Relaxed crystal structures

NdTiO3Cl (C2/m), relaxed in HSE06:
{"group": "C2/m", "cell": {"a": 9.76, "b": 3.969, "c": 10.295, "beta": 106.3}, "sites": [["Nd", "4i", 0.2212, 0, 0.2084], ["Ti", "4i", 0.378, 0, 0.563], ["O", "4i", 0.1694, 0, 0.4411], ["O", "4i", 0.3512, 0, 0.7341], ["O", "4i", 0.4255, 0, 0.3827], ["Cl", "4i", 0.1133, 0, 0.9052]]}

Nd2Ti2O7 (Fd-3m), relaxed in HSE06:
{"group": "Fd-3m", "origin": 2, "cell": {"a": 10.293}, "sites": [["Nd", "16d", 0.5, 0.5, 0.5], ["Ti", "16c", 0, 0, 0], ["O", "48f", 0.3242, 0.125, 0.125], ["O", "8b", 0.375, 0.375, 0.375]]}

NdOCl (P4/nmm), relaxed in HSE06:
{"group": "P4/nmm", "origin": 2, "cell": {"a": 4.051, "c": 6.803}, "sites": [["Nd", "2c", 0.25, 0.25, 0.1724], ["O", "2a", 0.75, 0.25, 0], ["Cl", "2c", 0.25, 0.25, 0.6277]]}

TiOCl (Pmmn), relaxed in HSE06:
{"group": "Pmmn", "origin": 1, "cell": {"a": 3.772, "b": 3.405, "c": 9.036}, "sites": [["Ti", "2b", 0, 0.5, 0.1052], ["O", "2a", 0, 0, 0.952], ["Cl", "2a", 0, 0, 0.294]]}

NdOCl (P4/nmm), relaxed in r2SCAN0:
{"group": "P4/nmm", "origin": 2, "cell": {"a": 4.04, "c": 6.787}, "sites": [["Nd", "2c", 0.25, 0.25, 0.1731], ["O", "2a", 0.75, 0.25, 0], ["Cl", "2c", 0.25, 0.25, 0.6283]]}
